Relaxed structures from a DFT study of interstitial H in amorphous In-Ga oxide (In:Ga = 1:2)

They can include metastable forms and reference structures, such as a clean host or a free molecule. Learned potentials proposed many of the starting structures, and made any amorphous part.

A periodic cell (Ga48HIn24O108, charge -1), relaxed in HSE06:
181
Lattice="13.1812 0 0 0 13.1812 0 0 0 13.1812" pbc="T T T"
O 5.866 10.761 0.016
Ga 8.207 0.602 0.237
O 7.981 8.587 0.236
In 1.268 8.707 0.196
In 3.709 10.86 0.243
O 2.901 4.446 0.409
O 1.53 1.867 0.495
O 7.825 5.252 0.692
Ga 9.633 8.768 0.942
O 8.514 12.109 0.91
In 11.798 6.61 0.977
O 5.233 7.29 1.009
Ga 4.837 0.615 1.051
O 8.667 2.161 1.088
O 3.28 12.776 1.075
In 6.896 3.38 1.157
O 1.689 10.548 1.405
Ga 10.476 11.805 1.4
Ga 6.861 11.4 1.455
In 7.241 7.051 1.591
O 4.866 2.31 1.746
Ga 0.732 12.1 1.65
In 10.713 2.16 1.86
O 9.457 7.242 1.964
O 12.279 11.289 1.959
O 2.214 8.046 2.057
O 10.016 10.107 2.142
Ga 2.497 4.715 2.175
Ga 1.237 1.974 2.287
O 12.725 2.782 2.331
O 12.594 8.05 2.254
O 4.193 10.071 2.285
O 5.709 12.596 2.333
O 0.747 5.485 2.359
O 10.455 0.147 2.454
O 11.142 5.194 2.479
O 7.199 10.064 2.587
In 4.321 7.756 2.847
O 1.069 0.246 2.927
Ga 12.209 9.766 2.994
O 2.412 3.111 3.116
Ga 0.945 7.301 3.128
Ga 2.384 9.935 3.138
O 6.669 3.579 3.185
Ga 12.65 4.401 3.194
O 3.503 5.777 3.261
O 6.296 7.366 3.424
Ga 4.704 11.441 3.434
Ga 9.959 6.246 3.463
Ga 8.673 10.198 3.592
In 4.813 2.648 3.749
O 10.252 2.387 3.903
O 0.684 9.652 3.909
O 2.94 11.642 4.034
Ga 9.632 0.402 4.132
O 8.363 5.704 4.128
O 7.937 1.129 4.253
O 3.366 8.864 4.379
In 8.208 3.393 4.487
O 8.796 8.59 4.5
O 11.282 10.018 4.547
O 8.831 11.77 4.524
Ga 1.765 12.927 4.623
O 1.18 6.734 4.829
O 10.952 7.012 4.764
Ga 7.513 7.244 4.751
O 5.892 11.409 4.835
O 5.133 0.875 4.912
O 12.416 4.41 5
Ga 6.784 13.097 4.954
O 4.479 3.888 5.318
In 3.001 5.438 5.29
Ga 10.456 8.671 5.537
O 0.341 12.212 5.506
Ga 11.249 2.998 5.556
O 2.437 1.061 5.725
O 12.709 1.788 5.669
O 10.403 0.25 5.844
O 9.673 3.983 5.825
In 12.603 6.371 5.864
In 13.063 10.175 5.882
O 4.12 6.974 6.127
Ga 3.148 8.604 6.162
Ga 12.196 0.029 6.315
O 7.254 3.275 6.42
Ga 4.08 0.73 6.515
O 7.058 7.493 6.526
O 1.897 4.372 6.629
O 12.079 8.413 6.554
In 9.382 11.738 6.687
Ga 5.498 3.58 6.812
O 1.663 9.504 6.814
O 9.428 9.645 6.819
In 5.72 10.966 6.846
O 7.317 12.662 6.753
In 1.083 2.511 6.872
O 11.622 11.386 7.141
Ga 5.508 6.801 7.34
O 4.473 9.359 7.264
Ga 8.912 3.392 7.42
H 1.992 6.762 7.417
O 5.06 1.937 7.51
O 4.41 12.406 7.529
O 10.897 2.859 7.582
Ga 8.28 8.562 7.76
O 5.193 5.026 7.882
O 12.712 6.221 7.912
O 12.303 0.635 8.083
Ga 1.266 5.441 8.134
O 7.214 10.178 8.138
O 8.795 1.664 8.174
O 10.093 7.441 8.172
In 6.83 0.989 8.261
Ga 11.919 7.879 8.416
O 2.041 1.539 8.468
O 0.304 3.707 8.532
Ga 10.522 1.095 8.607
Ga 1.417 9.878 8.642
O 8.463 4.589 8.778
O 12.785 9.599 8.857
O 1.788 11.692 8.879
Ga 11.76 3.645 8.988
Ga 11.589 11.108 9.009
O 9.982 12.426 8.997
O 5.078 7.332 9.083
O 7.785 7.413 9.055
Ga 4.257 8.967 9.112
Ga 9.381 6.17 9.309
In 0.667 0.179 9.36
O 2.565 8.96 9.638
O 2.162 5.562 9.731
Ga 6.778 11.046 9.71
In 3.669 12.073 9.681
O 6.634 2.42 9.839
O 10.89 5.019 9.802
In 4.25 5.378 9.818
O 5.022 10.486 9.872
O 6.678 12.845 9.861
O 4.167 0.853 10.005
Ga 2.832 2.095 10.04
O 11.137 2.129 10.135
Ga 7.465 3.945 10.246
O 11.977 7.581 10.328
O 10.636 10.177 10.391
O 12.46 12.179 10.373
Ga 6.891 6.962 10.537
O 6.235 5.266 10.582
O 3.452 3.571 10.939
O 1.392 1.272 11.081
O 8.674 6.392 11.121
O 7.889 10.578 11.099
In 9.567 11.884 11.074
In 12.127 5.784 11.249
In 5.768 1.247 11.277
Ga 11.639 9.001 11.402
Ga 10.02 2.23 11.605
O 8.778 3.603 11.596
O 0.243 4.226 11.634
O 5.987 8.212 11.551
O 3.791 6.284 11.7
O 3.018 11.984 11.724
O 9.045 0.649 11.751
In 1.952 5.395 11.857
Ga 12.656 11.623 12.118
O 13.133 9.841 12.153
Ga 6.943 9.588 12.323
In 0.047 2.339 12.364
Ga 9.044 5.244 12.502
O 3.959 1.419 12.589
O 5.895 3.274 12.554
Ga 4.48 7.663 12.585
Ga 2.369 0.321 12.655
O 3.217 8.974 12.698
Ga 4.077 3.266 12.781
O 10.842 5.363 12.828
O 0.418 6.803 12.776
O 10.895 11.762 12.759
O 11.274 2.173 12.987
O 10.965 8.306 12.99
O 6.404 0.484 13.109
O 0.529 12.741 13.106

A periodic cell (Ga48HIn24O108, charge -1), relaxed in r2SCAN:
181
Lattice="13.1812 0 0 0 13.1812 0 0 0 13.1812" pbc="T T T"
O 5.907 10.764 0.042
Ga 8.18 0.571 0.244
O 8.059 8.627 0.172
In 1.311 8.782 0.228
In 3.749 10.899 0.208
O 1.623 1.916 0.517
O 3.058 4.627 0.618
O 7.852 5.303 0.632
In 12.012 6.522 0.829
O 5.205 7.309 0.933
O 8.519 12.084 0.936
Ga 9.696 8.726 0.961
Ga 4.843 0.61 1.055
O 8.662 2.152 1.068
In 6.927 3.428 1.13
O 3.272 12.767 1.1
O 1.699 10.578 1.403
Ga 10.484 11.801 1.417
In 7.218 7.115 1.525
Ga 6.886 11.353 1.515
Ga 0.74 12.133 1.621
O 4.758 2.346 1.723
In 10.703 2.138 1.881
O 12.297 11.304 1.982
O 9.316 7.314 2.069
O 2.212 8.091 2.139
O 10.073 10.082 2.176
Ga 1.259 2.024 2.302
O 12.732 2.8 2.317
Ga 2.45 4.833 2.303
O 12.502 8.037 2.269
O 4.199 10.083 2.28
O 5.73 12.605 2.332
O 11.105 5.206 2.372
O 0.706 5.565 2.428
O 10.442 0.119 2.502
O 7.257 9.996 2.617
In 4.308 7.78 2.807
O 1.043 0.282 2.902
Ga 12.117 9.75 2.987
Ga 2.381 9.926 3.141
O 2.391 3.181 3.198
O 6.625 3.586 3.172
Ga 12.593 4.43 3.157
Ga 0.854 7.462 3.228
O 3.533 5.828 3.374
Ga 9.973 6.245 3.438
O 6.265 7.326 3.392
Ga 4.648 11.491 3.406
Ga 8.732 10.148 3.641
In 4.7 2.761 3.74
O 10.214 2.365 3.909
O 0.659 9.567 3.898
O 2.888 11.639 4.036
Ga 9.595 0.354 4.17
O 7.905 1.117 4.217
O 8.383 5.676 4.173
O 3.426 8.896 4.421
In 8.174 3.374 4.498
O 8.772 8.575 4.629
O 11.242 9.95 4.595
O 8.859 11.714 4.587
Ga 1.702 12.938 4.589
Ga 7.495 7.216 4.704
O 10.98 6.962 4.776
O 5.841 11.483 4.803
O 5.038 0.97 4.895
O 1.17 6.811 4.895
Ga 6.673 0.02 4.952
O 12.339 4.386 4.955
In 2.866 5.438 5.327
O 4.428 3.975 5.386
Ga 11.219 2.967 5.535
O 0.298 12.189 5.48
O 2.373 1.145 5.596
O 12.636 1.737 5.633
Ga 10.464 8.574 5.638
O 9.663 3.945 5.834
O 10.338 0.249 5.911
In 12.617 6.258 5.934
In 13.031 10.136 5.884
Ga 3.098 8.686 6.181
Ga 12.145 13.16 6.322
O 6.848 7.59 6.441
Ga 3.957 0.863 6.518
O 7.261 3.208 6.481
O 1.531 4.446 6.53
O 3.708 6.938 6.531
O 12.104 8.362 6.608
O 7.217 12.757 6.738
In 1.028 2.431 6.827
Ga 5.503 3.648 6.843
O 1.639 9.571 6.845
In 5.56 11.104 6.806
In 9.325 11.705 6.758
O 9.428 9.554 6.964
O 11.613 11.32 7.158
O 4.465 9.393 7.265
Ga 5.367 6.837 7.351
O 4.999 2.011 7.499
Ga 8.972 3.4 7.456
O 4.238 12.504 7.492
Ga 7.905 8.757 7.563
O 10.923 2.916 7.668
O 5.478 5.104 7.926
O 0.127 6.358 7.874
O 10.539 6.87 8.031
O 12.269 0.601 8.075
O 7.094 10.359 8.075
In 6.794 1.112 8.225
O 2.047 1.375 8.332
O 8.796 1.692 8.26
Ga 1.32 4.971 8.399
Ga 12.138 7.756 8.466
Ga 10.509 1.054 8.621
O 0.311 3.415 8.686
Ga 1.439 9.88 8.7
O 2.974 4.073 8.8
O 8.658 4.631 8.838
O 12.824 9.532 8.947
O 7.978 7.652 8.988
Ga 11.583 11.015 9.017
O 1.801 11.651 9.017
O 9.916 12.365 8.955
O 5.259 7.453 9.11
Ga 4.249 9.002 9.133
Ga 11.729 3.598 9.174
Ga 9.341 6.358 9.224
In 0.646 0.188 9.385
O 2.523 8.661 9.47
Ga 6.666 11.158 9.716
In 3.695 12.336 9.65
Ga 2.739 2.429 9.817
O 6.583 2.582 9.8
O 6.422 12.947 9.808
H 1.56 6.881 9.943
O 4.914 10.566 9.861
O 4.076 1.156 9.996
In 4.402 5.056 9.951
O 1.324 5.945 10.103
O 11.106 2.005 10.191
Ga 7.578 4.006 10.243
Ga 6.84 7.087 10.337
O 11.939 7.441 10.36
O 10.635 10.101 10.411
O 12.391 12.169 10.359
O 6.351 5.338 10.612
In 12.087 5.43 10.898
O 1.375 1.361 11.028
O 8.706 6.437 11.008
O 7.839 10.664 11.032
In 9.602 11.855 11.068
In 5.705 1.414 11.285
O 3.256 3.661 11.297
Ga 11.677 8.908 11.405
O 3.727 6.396 11.463
O 6.026 8.273 11.509
O 8.842 3.628 11.597
O 8.992 0.612 11.74
Ga 10.002 2.172 11.665
O 3.066 12.058 11.694
O 0.224 4.297 12.108
In 1.983 5.4 12.113
O 13.158 9.843 12.107
Ga 12.652 11.614 12.103
Ga 6.99 9.63 12.298
In 0.056 2.306 12.404
Ga 9.082 5.331 12.45
Ga 4.492 7.674 12.474
Ga 2.387 0.378 12.61
O 3.989 1.393 12.63
O 5.832 3.335 12.575
O 10.881 5.419 12.667
O 3.253 9.016 12.652
O 10.9 11.754 12.776
O 0.607 6.902 12.914
O 11.265 2.089 13.025
Ga 4.012 3.219 13.028
O 11.035 8.278 13.029
O 6.393 0.528 13.091
O 0.524 12.783 13.069

A periodic cell (Ga48HIn24O108, charge -1), relaxed in HSE06:
181
Lattice="13.1812 0 0 0 13.1812 0 0 0 13.1812" pbc="T T T"
O 5.907 10.749 0.044
Ga 8.158 0.567 0.236
O 8.052 8.616 0.186
In 3.754 10.934 0.221
In 1.331 8.804 0.254
O 1.527 1.906 0.501
O 2.965 4.601 0.562
O 7.801 5.293 0.666
In 12.008 6.56 0.823
O 8.501 12.089 0.939
O 5.221 7.367 0.982
Ga 9.686 8.724 0.971
Ga 4.833 0.644 1.053
O 8.646 2.147 1.058
O 3.272 12.801 1.091
In 6.888 3.401 1.155
O 1.699 10.59 1.429
Ga 10.474 11.793 1.42
Ga 6.873 11.35 1.516
In 7.215 7.115 1.558
Ga 0.726 12.134 1.632
O 4.847 2.343 1.766
In 10.698 2.13 1.863
O 12.287 11.305 2.001
O 9.302 7.321 2.084
O 2.221 8.109 2.158
O 10.064 10.082 2.178
Ga 1.226 2.026 2.292
O 12.706 2.817 2.325
Ga 2.458 4.811 2.276
O 12.521 8.048 2.281
O 4.194 10.106 2.291
O 5.72 12.602 2.318
O 11.133 5.272 2.376
O 0.723 5.561 2.441
O 10.434 0.124 2.481
O 7.256 10.005 2.625
In 4.313 7.795 2.838
O 1.035 0.286 2.912
Ga 12.144 9.755 3.009
O 2.391 3.163 3.156
O 6.655 3.6 3.198
Ga 12.59 4.449 3.157
Ga 0.871 7.437 3.218
Ga 2.384 9.942 3.154
O 3.523 5.827 3.35
O 6.265 7.322 3.42
Ga 4.651 11.509 3.414
Ga 9.984 6.272 3.457
Ga 8.728 10.145 3.642
In 4.752 2.737 3.759
O 10.234 2.359 3.897
O 0.667 9.595 3.922
O 2.894 11.659 4.044
Ga 9.613 0.364 4.163
O 7.926 1.114 4.249
O 8.406 5.693 4.199
O 3.429 8.913 4.428
In 8.186 3.383 4.511
O 8.782 8.58 4.637
O 11.258 9.936 4.612
O 8.874 11.713 4.581
Ga 1.702 12.945 4.6
Ga 7.505 7.222 4.72
O 10.98 6.962 4.813
O 5.844 11.481 4.812
O 5.072 0.947 4.899
O 1.173 6.817 4.897
O 12.328 4.404 4.951
Ga 6.707 13.179 4.973
In 2.887 5.434 5.3
O 4.411 3.938 5.382
Ga 11.237 2.97 5.534
O 0.31 12.194 5.511
O 2.403 1.136 5.61
O 12.664 1.755 5.678
Ga 10.469 8.575 5.66
O 9.67 3.919 5.835
O 10.374 0.221 5.887
In 12.636 6.266 5.941
In 13.025 10.134 5.9
Ga 3.081 8.692 6.178
Ga 12.166 13.177 6.34
O 6.843 7.603 6.448
Ga 3.998 0.835 6.506
O 7.258 3.261 6.467
O 1.536 4.457 6.491
O 3.7 6.947 6.499
O 12.105 8.349 6.64
In 9.361 11.696 6.731
In 1.082 2.438 6.834
Ga 5.492 3.637 6.849
In 5.566 11.091 6.806
O 7.244 12.713 6.75
O 1.622 9.56 6.863
O 9.405 9.557 6.969
O 11.61 11.303 7.178
Ga 5.354 6.851 7.33
O 4.451 9.394 7.259
Ga 8.957 3.381 7.449
O 5.057 1.971 7.484
O 4.252 12.485 7.497
Ga 7.898 8.751 7.589
O 10.914 2.905 7.658
O 5.419 5.12 7.882
O 0.049 6.28 7.916
O 12.244 0.575 8.103
O 10.487 6.939 8.134
O 7.046 10.319 8.101
O 8.799 1.651 8.193
In 6.812 1.06 8.25
O 2.002 1.327 8.339
Ga 1.378 4.963 8.347
Ga 12.135 7.728 8.503
Ga 10.491 1.029 8.637
O 0.327 3.443 8.683
O 3.014 3.928 8.683
Ga 1.416 9.88 8.713
O 8.621 4.597 8.84
O 7.893 7.614 8.992
O 12.812 9.511 8.974
Ga 11.569 10.995 9.035
O 1.797 11.638 9.049
O 9.914 12.343 8.985
Ga 11.742 3.568 9.137
O 5.18 7.428 9.107
Ga 4.242 9.016 9.12
Ga 9.248 6.327 9.223
In 0.627 0.166 9.404
O 2.52 8.677 9.473
H 2.035 7.029 9.675
Ga 6.651 11.135 9.733
In 3.689 12.325 9.659
Ga 2.738 2.408 9.778
O 6.655 2.492 9.838
O 1.971 6.05 9.806
O 6.399 12.915 9.814
In 4.242 5.162 9.864
O 4.895 10.558 9.872
O 4.06 1.138 10.008
O 11.075 2.011 10.182
Ga 7.518 3.999 10.254
Ga 6.758 7.044 10.345
O 12.063 7.397 10.415
O 10.644 10.072 10.438
O 12.393 12.137 10.37
O 6.246 5.3 10.531
In 11.84 5.391 10.886
O 1.342 1.367 11.026
O 8.625 6.384 11.017
O 7.837 10.656 11.041
In 9.604 11.829 11.084
O 3.204 3.708 11.221
In 5.671 1.411 11.292
Ga 11.707 8.883 11.413
O 6.016 8.27 11.516
O 8.816 3.628 11.596
O 3.802 6.363 11.609
Ga 9.986 2.178 11.667
O 3.092 12.097 11.709
O 9.022 0.594 11.762
O 0.227 4.384 11.882
In 1.959 5.498 12.032
O 13.158 9.83 12.14
Ga 12.648 11.598 12.116
In 0.063 2.415 12.347
Ga 6.994 9.616 12.306
Ga 9.013 5.309 12.481
Ga 4.501 7.717 12.533
Ga 2.362 0.403 12.613
O 5.826 3.347 12.575
O 3.947 1.466 12.651
O 10.817 5.438 12.709
O 3.256 9.054 12.673
O 10.896 11.739 12.784
Ga 3.996 3.308 12.906
O 11.28 2.177 13.004
O 0.629 6.924 12.953
O 11.022 8.272 13.033
O 6.37 0.534 13.075
O 0.538 12.737 13.074

A periodic cell (Ga48In24O108), relaxed in r2SCAN:
180
Lattice="13.1812 0 0 0 13.1812 0 0 0 13.1812" pbc="T T T"
O 5.909 10.743 0.023
Ga 8.172 0.556 0.156
O 8.069 8.643 0.166
In 1.32 8.751 0.213
In 3.76 10.853 0.176
O 1.71 1.831 0.568
O 7.931 5.299 0.597
O 3.126 4.609 0.682
In 11.983 6.48 0.863
O 5.237 7.298 0.942
O 8.527 12.062 0.858
Ga 4.903 0.567 0.973
O 8.675 2.117 1.018
Ga 9.691 8.71 0.983
In 6.988 3.441 1.071
O 3.333 12.723 1.053
O 1.708 10.549 1.389
Ga 10.478 11.766 1.438
In 7.241 7.095 1.518
Ga 6.913 11.319 1.48
Ga 0.731 12.085 1.639
O 4.72 2.291 1.673
In 10.699 2.108 1.868
O 12.295 11.268 2.003
O 9.329 7.286 2.085
O 2.201 8.057 2.141
O 10.063 10.063 2.2
Ga 1.291 1.964 2.334
O 12.767 2.753 2.262
Ga 2.452 4.812 2.34
O 12.47 7.993 2.326
O 4.204 10.054 2.263
O 5.776 12.59 2.293
O 11.086 5.149 2.367
O 0.713 5.546 2.422
O 10.444 0.089 2.487
O 7.257 9.972 2.603
In 4.316 7.741 2.811
O 1.059 0.224 2.936
Ga 12.118 9.72 3.015
O 6.623 3.566 3.127
Ga 12.608 4.389 3.102
Ga 2.393 9.888 3.127
Ga 0.846 7.425 3.239
O 2.373 3.148 3.258
O 3.519 5.807 3.426
O 6.279 7.303 3.394
Ga 4.671 11.472 3.36
Ga 9.973 6.202 3.461
Ga 8.715 10.122 3.647
In 4.703 2.78 3.682
O 10.305 2.305 3.908
O 0.667 9.578 3.906
O 2.917 11.609 4.033
Ga 9.65 0.369 4.165
O 7.961 1.135 4.179
O 8.373 5.643 4.182
O 3.423 8.866 4.412
In 8.104 3.34 4.55
O 8.786 8.552 4.634
O 11.235 9.951 4.618
O 8.779 11.722 4.563
Ga 1.705 12.847 4.618
Ga 7.502 7.195 4.711
O 5.131 0.96 4.784
O 10.991 6.894 4.809
O 5.855 11.469 4.769
Ga 6.771 13.132 4.847
O 12.433 4.33 4.907
O 1.142 6.783 4.91
O 4.322 3.911 5.39
In 2.825 5.476 5.397
Ga 11.277 2.96 5.489
O 2.449 1.046 5.642
O 12.696 1.662 5.621
Ga 10.488 8.529 5.639
O 0.316 12.177 5.578
O 9.65 3.895 5.775
O 10.354 0.163 5.896
In 13.044 10.122 5.894
In 12.621 6.185 5.997
Ga 3.128 8.721 6.182
Ga 4.146 0.793 6.375
In 1.214 2.531 6.426
Ga 12.136 13.159 6.39
O 7.234 3.153 6.548
O 3.708 6.969 6.546
O 6.875 7.567 6.457
O 12.124 8.374 6.603
O 1.437 4.514 6.661
In 9.296 11.646 6.719
O 7.239 12.814 6.689
Ga 5.468 3.649 6.817
In 5.607 11.12 6.783
O 1.668 9.594 6.858
O 9.468 9.527 6.96
O 4.537 9.4 7.225
O 11.635 11.344 7.255
O 11.237 3.2 7.443
Ga 5.367 6.853 7.352
O 4.208 12.47 7.418
O 4.949 2.006 7.466
Ga 9.288 3.502 7.513
Ga 7.926 8.758 7.562
O 5.362 5.099 7.904
O 0.259 6.503 7.874
O 10.603 6.81 7.941
O 7.187 10.427 8.021
In 6.891 1.277 8.069
O 12.062 0.67 8.175
O 8.947 1.785 8.226
O 1.063 2.008 8.526
Ga 12.166 7.743 8.454
Ga 1.227 5.155 8.725
Ga 1.465 9.916 8.699
Ga 12.318 2.671 8.798
Ga 10.307 0.77 8.868
O 2.811 4.103 8.905
O 8.81 4.671 8.862
O 1.748 11.766 8.901
O 8.074 7.704 9.013
O 12.865 9.481 9.007
O 9.736 12.21 9.022
O 5.342 7.513 9.083
Ga 4.356 9.072 9.111
Ga 11.569 10.879 9.059
Ga 9.475 6.445 9.267
In 0.555 0.136 9.481
O 12.927 4.19 9.525
O 2.658 8.948 9.585
Ga 6.75 11.299 9.648
In 3.686 12.309 9.607
O 6.581 2.636 9.722
O 6.396 13.081 9.672
O 3.819 1.191 9.83
O 5.022 10.66 9.794
Ga 2.543 2.52 9.962
In 4.416 5.008 9.953
O 11.112 1.924 10.155
Ga 7.643 4.022 10.186
O 1.306 6.086 10.343
Ga 6.891 7.088 10.312
O 11.679 7.349 10.309
O 10.609 10.013 10.439
O 12.308 12.106 10.389
O 6.398 5.333 10.52
O 8.734 6.448 11.008
O 7.812 10.718 11.019
O 1.3 1.356 11.088
In 5.614 1.444 11.136
In 12.548 5.592 11.075
In 9.613 11.755 11.176
O 3.276 3.639 11.357
Ga 11.65 8.814 11.422
O 3.885 6.325 11.503
O 6.061 8.271 11.485
O 8.879 3.615 11.563
O 3.034 12.019 11.64
O 9.069 0.59 11.687
Ga 10.049 2.183 11.661
O 13.141 9.774 12.085
Ga 12.66 11.543 12.137
In 2.104 5.437 12.163
Ga 7.001 9.632 12.265
Ga 9.166 5.325 12.405
O 4.004 1.349 12.536
O 0.332 4.32 12.468
Ga 4.555 7.668 12.471
Ga 2.403 0.322 12.619
In 0.097 2.344 12.565
O 5.837 3.32 12.556
O 10.977 5.37 12.561
O 3.271 8.963 12.666
O 10.924 11.675 12.816
O 0.535 6.911 12.913
O 6.399 0.519 12.959
O 11.283 2.061 13.025
Ga 4.04 3.167 13.088
O 11.026 8.229 13.061
O 0.532 12.729 13.081
